Relaxed structures from a DFT study of Cl on O's site in amorphous In-Zn oxide (In:Zn = 2:1)

They can include metastable forms and reference structures, such as a clean host or a free molecule. Learned potentials proposed many of the starting structures, and made any amorphous part.

A periodic cell (ClIn48O95Zn24, charge +1), relaxed in r2SCAN:
168
Lattice="13.0828 0 0 0 13.0828 0 0 0 13.0828" pbc="T T T"
Zn 9.696 3.859 0.048
In 8.557 7.374 0.083
O 4.959 11.465 0.31
O 10.485 1.969 0.372
O 5.438 1.205 0.643
O 0.358 2.859 0.582
O 0.142 7.705 0.621
O 5.289 8.32 0.664
O 2.543 9.197 0.79
O 3.093 3.231 0.86
O 10.696 10.571 0.919
O 0.326 11.181 0.903
O 8.086 9.599 0.995
O 8.193 13.029 0.96
O 2.285 0.148 1.061
O 11.124 4.926 1.111
O 8.166 3.074 1.218
O 10.387 7.75 1.21
O 5.432 5.393 1.327
In 6.099 10.096 1.317
Zn 4.215 12.925 1.468
Zn 1.823 1.927 1.622
O 1.254 5.297 1.846
O 8.009 6.439 1.925
In 7.008 1.286 2.044
In 3.424 5.14 1.956
Zn 10.075 1.702 2.25
In 7.11 4.498 2.243
Zn 1.775 11.698 2.228
In 12.722 3.979 2.262
In 11.904 11.536 2.338
Zn 0.405 7.065 2.429
In 5.813 7.266 2.426
In 9.668 9.376 2.453
In 10.141 6.159 2.617
O 3.458 10.924 2.677
In 2.946 8.873 2.902
O 3.791 6.993 3.058
O 5.131 0.105 3.229
O 11.094 0.129 3.209
O 11.218 2.969 3.16
O 6.088 9.29 3.269
O 0.979 2.24 3.383
O 6.299 2.825 3.481
O 12.156 5.944 3.473
O 8.608 1.201 3.629
O 0.997 8.504 3.558
O 3.668 3.901 3.653
O 8.678 10.862 3.666
O 0.463 11.944 3.677
O 11.365 9.943 3.784
O 9.064 4.859 3.948
O 6.321 5.831 3.944
O 9.306 7.887 4.04
In 4.571 11.389 4.342
In 12.844 0.811 4.374
Zn 4.731 1.619 4.359
Zn 0.192 10.011 4.439
In 9.525 12.537 4.508
Zn 2.195 3.145 4.619
In 10.48 3.667 4.928
In 8.018 6.436 4.92
In 7.418 9.744 4.89
In 4.966 4.671 5.003
O 3.636 9.376 4.984
In 7.544 2.279 5.123
In 13.028 6.133 5.343
Zn 10.549 8.869 5.296
O 11.572 1.968 5.627
O 6.076 11.076 5.734
O 1.211 4.33 5.771
O 3.217 12.056 5.764
O 5.99 1.205 5.93
O 3.526 2.223 5.852
O 6.746 7.969 5.936
In 4.603 7.877 6.029
O 6.447 3.907 6.255
O 11.659 4.744 6.278
O 11.647 7.643 6.289
O 0.558 10.315 6.341
O 10.964 12.292 6.267
O 8.447 12.962 6.331
O 0.696 0.755 6.363
O 9.105 2.861 6.378
O 4.084 5.933 6.358
O 9.003 9.617 6.448
O 1.326 7.054 6.54
In 2.672 10.292 6.729
O 8.716 6.109 6.831
In 2.712 0.559 6.933
In 12.965 3.018 6.889
Zn 12.797 12.056 6.998
Zn 0.165 8.491 7.124
In 6.362 12.607 7.096
In 10.238 1.15 7.153
In 2.314 5.385 7.434
In 5.237 2.503 7.543
In 9.344 11.426 7.602
In 10.847 6.088 7.721
In 8.199 8.046 7.68
O 3.792 8.8 7.701
In 8.042 4.237 7.756
O 4.62 0.38 8.117
O 11.719 2.061 8.372
O 1.06 3.79 8.467
O 3.94 3.896 8.488
O 7.048 2.52 8.608
O 2.47 11.286 8.579
O 7.355 11.628 8.691
O 9.956 4.463 8.789
O 9.736 0.147 8.945
O 9.82 7.504 8.897
O 2.096 1.018 9.022
O 12.487 6.098 9.012
O 0.111 8.921 8.985
O 12.839 12.28 8.956
O 6.778 8.429 9.105
O 10.447 10.566 9.053
Zn 2.538 2.833 9.331
O 2.508 6.342 9.347
O 7.426 5.164 9.579
In 0.105 1.193 9.669
In 3.709 8.284 9.67
In 11.157 8.827 9.778
In 3.517 12.611 9.85
Zn 10.592 2.946 9.857
Zn 12.95 4.484 9.929
In 0.974 10.636 9.927
In 6.626 10.212 10.124
Zn 6.752 6.847 10.25
In 0.708 7.212 10.22
Zn 8.19 12.945 10.173
In 11.186 12.11 10.329
In 3.972 5.017 10.384
Zn 9.223 5.37 10.415
O 4.586 10.078 10.548
In 7.16 3.133 10.62
O 4.83 6.863 10.665
O 12.342 2.881 10.782
O 2.095 8.672 11.054
O 9.212 3.294 11.217
O 2.68 3.465 11.156
O 12.352 10.564 11.186
O 4.43 0.652 11.256
Cl 9.044 9.177 11.334
O 7.383 1.18 11.358
O 5.412 3.846 11.437
O 12.042 7.964 11.419
O 2.245 11.617 11.389
O 12.802 0.344 11.581
O 0.317 5.536 11.632
O 7.173 11.508 11.598
O 9.718 12.613 11.642
O 9.798 5.903 12.115
O 7.036 6.659 12.103
Zn 6.013 13 12.214
In 4.271 2.404 12.407
In 3.525 10.212 12.389
Zn 12.151 1.94 12.536
Zn 8.947 1.198 12.563
Zn 5.189 6.58 12.718
Zn 1.05 12.524 12.658
In 1.614 4.367 12.775
In 11.74 6.38 12.765
O 3.114 5.994 12.871
Zn 2.052 7.591 12.974
In 12.394 9.531 12.987
In 8.844 11.313 13.007

A periodic cell (ClIn48O95Zn24, charge +1), relaxed in HSE06:
168
Lattice="13.0828 0 0 0 13.0828 0 0 0 13.0828" pbc="T T T"
Zn 9.696 3.874 0.042
In 8.564 7.339 0.078
O 4.987 11.456 0.342
O 10.495 1.994 0.363
O 5.455 1.212 0.641
O 0.371 2.894 0.573
O 0.129 7.727 0.618
O 5.353 8.294 0.684
O 3.106 3.236 0.85
O 2.612 9.195 0.787
O 10.697 10.579 0.93
O 0.316 11.169 0.911
O 8.207 13.052 0.932
O 8.091 9.655 1.005
O 2.29 0.146 1.063
O 11.141 4.957 1.117
O 8.162 3.109 1.206
O 10.362 7.758 1.209
O 5.436 5.388 1.345
In 6.106 10.076 1.339
Zn 4.23 12.936 1.474
Zn 1.821 1.934 1.606
O 1.264 5.297 1.867
O 8.025 6.422 1.919
In 7.056 1.335 1.995
In 3.431 5.149 1.962
Zn 10.129 1.692 2.248
In 12.725 4.002 2.247
In 7.11 4.509 2.245
Zn 1.776 11.7 2.226
Zn 0.407 7.081 2.429
In 5.822 7.256 2.441
In 9.659 9.384 2.447
In 11.91 11.52 2.354
In 10.153 6.172 2.617
O 3.439 10.902 2.717
In 2.968 8.867 2.921
O 3.808 6.995 3.059
O 11.106 0.116 3.217
O 11.247 2.983 3.162
O 5.062 0.103 3.255
O 6.118 9.264 3.273
O 0.996 2.229 3.383
O 6.332 2.807 3.454
O 12.163 5.966 3.478
O 1.022 8.525 3.539
O 8.623 1.203 3.621
O 3.698 3.927 3.673
O 8.7 10.852 3.7
O 0.46 11.953 3.678
O 11.378 9.932 3.773
O 9.103 4.886 3.96
O 6.351 5.831 3.952
O 9.31 7.888 4.024
Zn 4.744 1.656 4.339
In 12.856 0.819 4.369
Zn 0.21 10.016 4.441
In 4.525 11.419 4.37
In 9.523 12.544 4.507
Zn 2.202 3.165 4.61
In 10.479 3.654 4.922
In 8.041 6.451 4.914
In 7.401 9.766 4.898
In 4.967 4.731 5.02
O 3.643 9.377 5.029
In 7.54 2.264 5.111
Zn 10.536 8.871 5.285
In 12.995 6.117 5.354
O 11.575 1.964 5.621
O 6.06 11.099 5.718
O 3.526 2.223 5.844
O 1.194 4.324 5.771
O 3.201 12.044 5.819
O 5.996 1.206 5.931
O 6.749 7.983 5.939
In 4.624 7.912 6.084
O 6.43 3.901 6.238
O 11.64 4.735 6.281
O 11.621 7.631 6.289
O 10.953 12.289 6.274
O 8.447 12.95 6.325
O 0.694 0.75 6.353
O 9.095 2.846 6.357
O 4.07 5.972 6.365
O 0.569 10.302 6.353
O 1.28 7.032 6.548
O 8.988 9.622 6.451
O 8.693 6.111 6.829
In 2.67 10.287 6.772
In 2.706 0.588 6.913
In 12.95 3.02 6.885
Zn 12.795 12.052 6.999
In 10.235 1.138 7.14
Zn 0.133 8.485 7.128
In 6.353 12.611 7.091
In 2.295 5.4 7.425
In 5.232 2.502 7.522
In 9.339 11.424 7.603
In 8.03 4.237 7.739
In 10.833 6.08 7.726
In 8.202 8.05 7.672
O 3.779 8.795 7.747
O 4.602 0.396 8.109
O 11.717 2.041 8.352
O 1.044 3.808 8.446
O 3.931 3.879 8.467
O 7.032 2.534 8.586
O 2.479 11.26 8.632
O 7.332 11.615 8.67
O 9.938 4.455 8.77
O 9.736 0.131 8.928
O 9.818 7.508 8.875
O 2.063 1.036 9.004
O 12.45 6.096 9.037
O 0.079 8.919 8.992
O 12.833 12.262 8.966
O 6.804 8.43 9.104
O 10.414 10.55 9.069
Zn 2.504 2.854 9.324
O 2.494 6.324 9.344
O 7.419 5.151 9.565
In 0.077 1.171 9.662
In 3.691 8.252 9.706
Zn 10.585 2.942 9.833
In 11.134 8.813 9.78
In 3.467 12.666 9.843
Zn 12.965 4.485 9.939
In 0.978 10.607 9.951
In 6.618 10.202 10.116
Zn 6.744 6.838 10.24
In 0.685 7.207 10.208
Zn 8.192 12.915 10.168
In 3.991 4.984 10.341
In 11.183 12.078 10.319
Zn 9.204 5.335 10.42
In 7.159 3.111 10.593
O 4.618 9.973 10.612
O 4.821 6.817 10.659
O 12.331 2.871 10.752
O 2.058 8.649 11.037
O 9.198 3.283 11.199
O 2.684 3.486 11.15
O 12.367 10.574 11.201
O 4.408 0.643 11.27
O 7.392 1.174 11.334
O 5.411 3.809 11.403
O 12.022 7.974 11.423
Cl 9.04 9.163 11.36
O 2.259 11.605 11.395
O 12.818 0.354 11.579
O 0.322 5.545 11.642
O 7.183 11.511 11.564
O 9.735 12.598 11.634
O 9.812 5.875 12.116
O 7.049 6.652 12.091
Zn 6.025 13.007 12.207
In 4.277 2.403 12.407
In 3.553 10.243 12.405
Zn 8.976 1.198 12.53
Zn 12.171 1.96 12.524
Zn 5.201 6.574 12.724
Zn 1.045 12.503 12.658
In 1.64 4.393 12.779
In 11.746 6.39 12.759
O 3.109 6.008 12.918
Zn 2.046 7.618 12.97
In 12.366 9.538 12.99
In 8.841 11.324 13

A periodic cell (In48O96Zn24), relaxed in r2SCAN:
168
Lattice="13.0828 0 0 0 13.0828 0 0 0 13.0828" pbc="T T T"
Zn 9.641 3.663 0.162
O 4.95 11.424 0.301
O 10.481 1.848 0.417
O 5.92 8.065 0.479
O 0.285 2.93 0.575
O 0.194 7.773 0.583
O 5.402 1.217 0.673
O 2.991 9.028 0.81
O 2.998 3.232 0.871
O 10.981 4.969 0.908
O 10.733 10.567 0.886
O 8.056 12.873 0.942
O 2.266 0.169 1.038
O 0.393 11.185 0.999
O 8.07 9.631 1.103
O 10.325 7.772 1.167
O 5.43 5.24 1.339
In 6.016 9.999 1.284
O 8.187 2.929 1.358
Zn 4.186 12.888 1.448
Zn 1.734 1.927 1.6
O 1.18 5.328 1.848
O 7.975 6.372 1.819
In 3.376 5.123 1.946
In 6.95 1.143 2.12
In 12.623 4.045 2.218
Zn 10.011 1.674 2.325
In 7.119 4.403 2.307
In 11.882 11.557 2.345
Zn 1.77 11.821 2.309
Zn 0.369 7.096 2.395
In 5.833 7.167 2.38
In 9.706 9.389 2.44
In 10.031 6.157 2.488
O 3.409 10.953 2.711
In 2.957 8.878 2.943
O 3.814 6.987 2.983
O 11.127 3.039 3.126
O 5.144 0.063 3.223
O 5.975 9.24 3.235
O 11.056 0.123 3.259
O 0.909 2.247 3.37
O 12.05 5.977 3.405
O 6.254 2.755 3.546
O 0.977 8.543 3.493
O 8.561 1.107 3.679
O 3.586 3.939 3.672
O 8.683 10.85 3.679
O 0.42 11.978 3.715
O 11.351 9.949 3.798
O 9.021 4.848 3.888
O 6.295 5.76 3.94
O 9.2 7.936 4.032
In 12.817 0.829 4.398
Zn 4.697 1.517 4.422
Zn 0.18 10.014 4.435
In 4.553 11.36 4.366
Zn 2.148 3.112 4.628
In 9.519 12.478 4.597
In 7.394 9.705 4.817
In 10.411 3.67 4.937
In 7.994 6.413 4.879
In 4.936 4.6 5.02
O 3.589 9.349 5.004
In 7.505 2.179 5.18
In 12.923 6.128 5.306
Zn 10.483 8.884 5.303
O 11.504 1.957 5.632
O 1.12 4.316 5.745
O 6.088 11.047 5.712
O 3.17 12.015 5.747
O 3.468 2.149 5.838
O 6.68 7.947 5.868
O 5.955 1.111 5.978
In 4.549 7.85 6.041
O 6.391 3.829 6.288
O 11.565 4.775 6.29
O 4.035 5.903 6.347
O 11.594 7.666 6.294
O 0.52 10.324 6.321
O 10.929 12.215 6.344
O 0.654 0.762 6.386
O 9.068 2.84 6.391
O 1.256 7.057 6.448
O 8.459 12.958 6.413
O 8.955 9.616 6.456
O 8.657 6.075 6.78
In 2.618 10.254 6.777
In 12.884 3.047 6.893
In 2.671 0.475 6.982
Zn 12.796 12.058 6.964
In 6.399 12.521 7.149
In 10.187 1.103 7.211
Zn 0.086 8.485 7.164
In 2.23 5.441 7.409
In 5.238 2.444 7.607
In 8.037 8.025 7.591
O 3.803 8.803 7.721
In 8.013 4.21 7.754
In 10.768 6.158 7.763
In 9.401 11.297 7.753
O 4.639 0.373 8.14
O 11.627 2.121 8.391
O 0.993 3.863 8.453
O 3.925 3.859 8.497
O 2.497 11.522 8.47
O 7.069 2.45 8.656
O 7.396 11.496 8.698
O 9.865 4.555 8.838
O 9.578 7.497 8.841
O 0.792 9.002 8.836
O 12.779 12.311 8.928
O 9.774 0.021 8.993
O 2.041 1.071 9.042
O 12.458 6.236 8.984
O 6.682 8.368 9.084
Zn 2.46 2.885 9.315
O 2.479 6.357 9.342
O 10.407 10.356 9.328
O 7.251 5.09 9.491
In 0.025 1.251 9.649
In 3.699 8.259 9.7
In 1.02 10.78 9.824
Zn 10.58 3.166 9.93
Zn 12.951 4.63 9.928
In 3.555 12.74 9.87
Zn 6.677 6.8 10.194
In 0.631 7.416 10.195
Zn 8.201 12.927 10.205
In 6.769 10.082 10.266
In 3.913 5.015 10.355
In 10.187 8.59 10.442
In 11.227 12.004 10.39
Zn 8.979 5.483 10.556
O 4.671 9.989 10.561
In 7.129 3.178 10.657
O 12.316 3.007 10.78
O 4.811 6.823 10.755
O 4.518 0.796 11.228
O 2.609 3.497 11.154
O 2.177 8.633 11.207
O 9.186 3.61 11.333
O 2.338 11.693 11.332
O 7.517 1.269 11.395
O 12.049 8.283 11.358
O 12.733 10.907 11.397
O 5.37 3.91 11.512
O 8.499 9.292 11.522
O 7.128 11.67 11.509
O 12.807 0.471 11.565
O 0.257 5.691 11.619
O 9.872 6.758 11.66
O 9.755 12.51 11.698
O 7.266 6.22 11.942
Zn 6.052 0.022 12.247
In 3.513 10.222 12.302
Zn 12.116 2.003 12.517
In 4.216 2.453 12.461
Zn 0.943 12.42 12.568
Zn 8.95 0.996 12.694
Zn 5.408 6.179 12.659
In 11.667 6.581 12.716
In 1.532 4.426 12.751
O 3.11 5.901 12.916
In 8.757 11.128 12.868
Zn 2.154 7.568 12.961
In 12.487 9.621 12.995
In 8.265 7.636 13.062

A periodic cell (ClIn48O95Zn24, charge -1), relaxed in r2SCAN:
168
Lattice="13.0828 0 0 0 13.0828 0 0 0 13.0828" pbc="T T T"
Zn 9.787 3.976 0.105
In 8.495 7.308 0.089
O 10.473 2.122 0.31
O 4.943 11.403 0.269
O 6.339 7.918 0.479
O 1.266 10.717 0.468
O 5.496 1.198 0.616
O 0.278 2.964 0.559
O 0.408 7.665 0.626
O 3.563 8.822 0.803
O 3.012 3.121 0.92
O 2.506 0.131 0.995
O 8.354 0.169 1.014
O 12.912 0.29 0.969
In 5.997 9.86 1.125
O 8.158 9.986 1.129
O 11.223 5.059 1.243
O 10.346 7.922 1.232
O 8.237 3.051 1.269
O 5.542 5.212 1.363
Zn 1.538 1.71 1.516
Zn 4.324 12.897 1.491
In 11.869 11.805 1.82
In 3.487 4.973 1.948
O 8.161 6.298 1.902
O 1.331 5.26 1.962
In 7.005 1.317 2.088
Zn 1.793 11.756 2.149
Zn 10.04 1.679 2.175
In 12.746 3.98 2.321
In 7.283 4.441 2.397
In 5.877 7.138 2.382
Zn 0.549 7.034 2.479
In 9.779 9.557 2.508
In 10.194 6.302 2.67
O 3.443 10.905 2.714
O 3.871 6.851 3.005
In 3.109 8.824 2.97
O 11.197 2.948 3.143
O 11.005 0.093 3.188
O 5.154 0.174 3.25
O 6.001 9.181 3.156
O 0.944 2.253 3.373
O 0.348 11.886 3.429
O 6.34 2.837 3.528
O 12.188 6.047 3.538
O 1.114 8.568 3.473
O 8.589 1.224 3.69
O 3.738 3.754 3.718
O 8.63 10.889 3.734
O 9.115 4.92 3.999
O 6.389 5.817 3.973
O 11.298 9.811 3.96
O 9.151 7.97 4.071
In 12.767 0.782 4.226
Zn 0.117 10.052 4.239
Zn 4.655 1.758 4.303
In 4.585 11.445 4.316
In 9.508 12.546 4.52
Zn 2.147 3.117 4.636
In 7.379 9.66 4.807
In 10.455 3.63 4.918
In 4.96 4.744 5.014
In 8.044 6.44 5.007
O 3.694 9.309 5.04
In 7.503 2.181 5.21
In 12.956 6.138 5.44
Zn 10.486 8.843 5.396
O 11.548 1.943 5.609
O 6.083 11.052 5.681
O 3.188 12.017 5.711
O 1.176 4.35 5.768
O 5.856 1.195 5.902
O 3.416 2.209 5.938
O 6.732 7.965 5.994
O 0.636 0.659 6.225
In 4.635 7.903 6.218
O 0.499 10.277 6.237
O 6.391 3.889 6.266
O 11.584 4.732 6.333
O 10.862 12.286 6.283
O 8.373 13.044 6.344
O 9.073 2.882 6.403
O 4.04 5.954 6.383
O 11.568 7.605 6.404
O 8.936 9.643 6.487
O 1.276 7.067 6.612
In 2.603 10.249 6.663
In 2.619 0.476 6.914
In 12.922 3.037 6.86
O 8.689 6.133 6.925
Zn 12.748 12.033 6.851
Zn 0.088 8.527 7.146
In 6.297 12.605 7.053
In 10.209 1.165 7.157
In 5.122 2.505 7.523
In 2.282 5.396 7.487
In 9.276 11.451 7.611
In 8.209 8.098 7.739
In 7.991 4.203 7.762
O 3.727 8.839 7.818
In 10.794 6.08 7.852
O 4.566 0.346 8.096
O 11.642 2.153 8.345
O 2.354 11.402 8.411
O 1.026 3.805 8.461
O 6.95 2.432 8.578
O 3.901 3.942 8.557
O 7.276 11.641 8.659
O 12.681 12.32 8.802
O 9.664 0.177 8.942
O 9.826 4.53 8.928
O 2.021 1.039 8.961
O 9.818 7.591 8.965
O 0.096 8.974 9.025
O 12.498 6.115 9.053
O 6.703 8.458 9.107
O 10.276 10.591 9.154
Zn 2.509 2.828 9.331
O 7.166 5.079 9.447
O 2.508 6.404 9.403
In 0.023 1.253 9.584
In 3.701 8.33 9.82
In 0.824 10.837 9.775
In 3.487 12.616 9.792
In 11.122 8.912 9.908
Zn 10.548 3.044 9.968
Zn 12.927 4.489 9.976
Zn 6.679 6.817 10.131
In 6.496 10.268 10.085
Zn 8.11 13.024 10.133
In 0.698 7.261 10.27
In 11.104 12.175 10.327
In 3.843 5.067 10.517
In 6.989 3.132 10.569
Zn 8.947 5.321 10.627
O 4.465 10.214 10.556
O 12.298 2.89 10.804
O 4.855 6.878 10.802
O 4.372 0.726 11.195
O 9.042 3.291 11.238
O 2.625 3.41 11.169
O 12.27 10.569 11.166
O 2.134 11.754 11.2
O 12.685 0.277 11.348
O 7.284 1.208 11.339
O 2.116 8.623 11.258
O 12.082 7.998 11.496
Cl 8.921 9.166 11.458
O 7.092 11.592 11.513
O 5.35 3.936 11.591
O 0.36 5.558 11.633
O 9.653 12.71 11.665
O 7.404 6.184 11.807
Zn 5.896 13.025 12.15
O 9.942 5.828 12.208
Zn 8.885 1.426 12.51
In 4.194 2.377 12.472
In 3.196 10.383 12.486
Zn 5.617 6.012 12.639
Zn 0.978 12.572 12.645
Zn 12.18 1.689 12.675
In 1.585 4.33 12.806
O 3.194 5.783 12.829
In 11.85 6.407 12.832
Zn 2.373 7.519 13.027
In 12.712 9.522 12.975
In 8.637 11.531 12.98

A periodic cell (ClIn48O95Zn24, charge -1), relaxed in HSE06:
168
Lattice="13.0828 0 0 0 13.0828 0 0 0 13.0828" pbc="T T T"
Zn 9.786 3.978 0.115
In 8.489 7.283 0.102
O 10.476 2.127 0.311
O 4.963 11.383 0.292
O 1.278 10.707 0.441
O 0.294 2.978 0.542
O 6.365 7.933 0.518
O 5.501 1.204 0.611
O 0.372 7.668 0.625
O 3.539 8.824 0.811
O 12.918 0.292 0.949
O 3.021 3.129 0.905
O 2.513 0.126 1.008
O 8.339 0.179 0.989
O 11.242 5.077 1.234
In 6.037 9.87 1.152
O 8.169 10.054 1.152
O 8.233 3.061 1.285
O 10.299 7.917 1.264
O 5.537 5.218 1.375
Zn 1.535 1.706 1.51
Zn 4.336 12.897 1.485
In 11.881 11.827 1.826
O 8.174 6.259 1.901
In 3.476 4.99 1.951
O 1.321 5.251 1.989
In 7.017 1.327 2.072
Zn 1.804 11.732 2.131
Zn 10.055 1.693 2.185
In 12.745 3.973 2.298
In 7.26 4.441 2.396
In 5.871 7.142 2.39
Zn 0.527 7.038 2.477
In 9.78 9.56 2.517
In 10.193 6.284 2.662
O 3.439 10.887 2.746
O 3.882 6.862 3.005
In 3.115 8.819 2.984
O 11.183 2.998 3.139
O 11.024 0.106 3.211
O 6.019 9.178 3.162
O 5.149 0.164 3.253
O 0.935 2.246 3.37
O 0.352 11.88 3.41
O 6.352 2.822 3.522
O 12.168 6.075 3.546
O 1.129 8.565 3.461
O 8.587 1.211 3.689
O 3.745 3.797 3.725
O 8.659 10.883 3.765
O 9.137 4.951 4.027
O 6.396 5.821 3.977
O 11.303 9.778 3.954
O 9.094 8.004 4.092
In 12.792 0.769 4.241
Zn 0.121 10.042 4.232
Zn 4.672 1.754 4.3
In 4.586 11.445 4.319
In 9.512 12.55 4.522
Zn 2.142 3.145 4.615
In 7.39 9.655 4.81
In 10.454 3.637 4.921
In 4.963 4.769 5.023
In 8.043 6.45 5.012
O 3.693 9.298 5.068
In 7.507 2.172 5.202
In 12.922 6.151 5.436
Zn 10.464 8.845 5.396
O 11.585 1.971 5.61
O 6.098 11.061 5.658
O 1.153 4.357 5.759
O 3.249 12.001 5.763
O 5.875 1.195 5.916
O 3.418 2.196 5.897
O 6.724 7.974 6.008
O 0.651 0.568 6.185
In 4.642 7.914 6.242
O 0.528 10.258 6.242
O 6.384 3.886 6.257
O 11.561 4.756 6.335
O 10.86 12.29 6.287
O 8.381 13.033 6.346
O 9.073 2.87 6.388
O 4.031 5.97 6.38
O 11.548 7.607 6.412
O 8.929 9.652 6.515
O 1.241 7.055 6.606
In 2.619 10.25 6.689
In 2.621 0.492 6.872
In 12.886 3.108 6.872
O 8.668 6.143 6.931
Zn 12.754 12.004 6.854
In 6.292 12.593 7.043
In 10.223 1.157 7.139
Zn 0.073 8.527 7.152
In 5.135 2.498 7.513
In 2.265 5.422 7.464
In 9.278 11.457 7.62
In 8.209 8.104 7.743
In 7.99 4.21 7.755
O 3.725 8.824 7.842
In 10.783 6.096 7.866
O 4.554 0.369 8.09
O 11.649 2.146 8.32
O 1.022 3.842 8.439
O 2.369 11.383 8.445
O 3.906 3.913 8.53
O 6.949 2.462 8.569
O 7.254 11.639 8.652
O 12.683 12.293 8.811
O 9.679 0.175 8.927
O 1.986 1.062 8.919
O 9.824 4.528 8.911
O 9.817 7.607 8.963
O 0.079 8.975 9.034
O 12.474 6.115 9.073
O 6.738 8.461 9.127
O 10.255 10.591 9.177
Zn 2.477 2.848 9.311
O 2.499 6.381 9.389
O 7.187 5.081 9.452
In 13.077 1.23 9.562
In 3.689 8.293 9.836
In 0.833 10.822 9.787
In 3.429 12.695 9.775
In 11.111 8.916 9.917
Zn 10.541 3.049 9.957
Zn 12.947 4.491 9.986
Zn 6.677 6.817 10.145
In 6.488 10.264 10.087
Zn 8.12 13.012 10.123
In 0.685 7.257 10.263
In 11.111 12.157 10.332
In 3.868 5.03 10.448
In 6.998 3.13 10.556
Zn 8.94 5.314 10.634
O 4.502 10.091 10.631
O 12.296 2.877 10.769
O 4.841 6.824 10.783
O 2.632 3.434 11.15
O 4.35 0.733 11.2
O 9.037 3.292 11.232
O 2.099 8.586 11.241
O 12.284 10.568 11.17
O 2.165 11.736 11.192
O 12.689 0.274 11.331
O 7.289 1.212 11.312
O 12.072 8.003 11.495
Cl 8.925 9.159 11.497
O 7.093 11.595 11.495
O 5.349 3.914 11.564
O 0.364 5.561 11.641
O 9.658 12.704 11.651
O 7.39 6.185 11.825
Zn 5.901 13.041 12.134
O 9.94 5.826 12.212
Zn 8.89 1.426 12.502
In 4.201 2.384 12.472
In 3.231 10.369 12.486
Zn 5.597 5.987 12.638
Zn 0.986 12.556 12.636
Zn 12.187 1.69 12.669
In 1.606 4.339 12.801
In 11.848 6.408 12.815
O 3.187 5.789 12.888
Zn 2.354 7.526 13.035
In 12.718 9.526 12.972
In 8.629 11.548 12.961
